Relaxed structures: Fr3Bi

The outermost plane of Fr on both faces of a (110) film of Fr3Bi was replaced by Li, Na or Cs. The film has 12 atoms in its cell. They relaxed, at the in-plane lattice that an earlier step gave it.

A (110) film of Fr3Bi, about 10 Å thick, relaxed in PBEsol:
12
Lattice="6.6321 0 0 0 9.3792 0 0 0 19.6322" pbc="T T F"
Fr 0 2.075 6.026
Fr 0 7.304 6.026
Bi 3.316 0 6.688
Fr 3.316 4.69 6.772
Fr 0 0 9.816
Fr 3.316 2.258 9.816
Bi 0 4.69 9.816
Fr 3.316 7.121 9.816
Bi 3.316 0 12.944
Fr 3.316 4.69 12.86
Fr 0 2.075 13.607
Fr 0 7.304 13.607

A (110) film of Fr3Bi, about 10 Å thick, relaxed in r2SCAN:
12
Lattice="6.6321 0 0 0 9.3792 0 0 0 19.6322" pbc="T T F"
Fr 0 2.087 5.83
Fr 0 7.292 5.83
Bi 3.316 0 6.572
Fr 3.316 4.69 6.748
Fr 0 0 9.816
Fr 3.316 2.241 9.816
Bi 0 4.69 9.816
Fr 3.316 7.138 9.816
Fr 3.316 4.69 12.884
Bi 3.316 0 13.06
Fr 0 2.087 13.802
Fr 0 7.292 13.802

A (110) film of Fr3Bi, about 10 Å thick, with Li for the outermost Fr, relaxed in PBEsol:
12
Lattice="6.6321 0 0 0 9.3792 0 0 0 20.5838" pbc="T T F"
Fr 3.316 4.69 6.831
Li 0 1.494 7.075
Li 0 7.885 7.075
Bi 3.316 0 7.321
Fr 0 0 10.292
Fr 3.316 2.477 10.292
Bi 0 4.69 10.292
Fr 3.316 6.902 10.292
Bi 3.316 0 13.263
Li 0 1.494 13.509
Li 0 7.885 13.509
Fr 3.316 4.69 13.753

A (110) film of Fr3Bi, about 10 Å thick, with Li for the outermost Fr, relaxed in r2SCAN:
12
Lattice="6.6321 0 0 0 9.3792 0 0 0 20.5838" pbc="T T F"
Fr 3.316 4.69 6.762
Li 0 1.465 6.902
Li 0 7.914 6.902
Bi 3.316 0 7.169
Fr 0 0 10.292
Fr 3.316 2.46 10.292
Bi 0 4.69 10.292
Fr 3.316 6.919 10.292
Bi 3.316 0 13.414
Li 0 1.465 13.682
Li 0 7.914 13.682
Fr 3.316 4.69 13.822

A (110) film of Fr3Bi, about 10 Å thick, with Na for the outermost Fr, relaxed in PBEsol:
12
Lattice="6.6321 0 0 0 9.3792 0 0 0 20.5838" pbc="T T F"
Fr 3.316 4.69 6.847
Na 0 1.681 7.007
Na 0 7.698 7.007
Bi 3.316 0 7.299
Fr 0 0 10.292
Fr 3.316 2.46 10.292
Bi 0 4.69 10.292
Fr 3.316 6.919 10.292
Bi 3.316 0 13.285
Na 0 1.681 13.577
Na 0 7.698 13.577
Fr 3.316 4.69 13.737

A (110) film of Fr3Bi, about 10 Å thick, with Na for the outermost Fr, relaxed in r2SCAN:
12
Lattice="6.6321 0 0 0 9.3792 0 0 0 20.5838" pbc="T T F"
Fr 3.316 4.69 6.786
Na 0 1.642 6.892
Na 0 7.737 6.892
Bi 3.316 0 7.157
Fr 0 0 10.292
Fr 3.316 2.444 10.292
Bi 0 4.69 10.292
Fr 3.316 6.935 10.292
Bi 3.316 0 13.427
Na 0 1.642 13.692
Na 0 7.737 13.692
Fr 3.316 4.69 13.798

A (110) film of Fr3Bi, about 10 Å thick, with Cs for the outermost Fr, relaxed in PBEsol:
12
Lattice="6.6321 0 0 0 9.3792 0 0 0 20.5838" pbc="T T F"
Cs 0 2.014 6.554
Cs 0 7.365 6.554
Bi 3.316 0 7.153
Fr 3.316 4.69 7.259
Fr 0 0 10.292
Fr 3.316 2.243 10.292
Bi 0 4.69 10.292
Fr 3.316 7.136 10.292
Fr 3.316 4.69 13.325
Bi 3.316 0 13.431
Cs 0 2.014 14.03
Cs 0 7.365 14.03

A (110) film of Fr3Bi, about 10 Å thick, with Cs for the outermost Fr, relaxed in r2SCAN:
12
Lattice="6.6321 0 0 0 9.3792 0 0 0 20.5838" pbc="T T F"
Cs 0 2.025 6.412
Cs 0 7.354 6.412
Bi 3.316 0 7.052
Fr 3.316 4.69 7.203
Fr 0 0 10.292
Fr 3.316 2.246 10.292
Bi 0 4.69 10.292
Fr 3.316 7.133 10.292
Fr 3.316 4.69 13.381
Bi 3.316 0 13.531
Cs 0 2.025 14.172
Cs 0 7.354 14.172
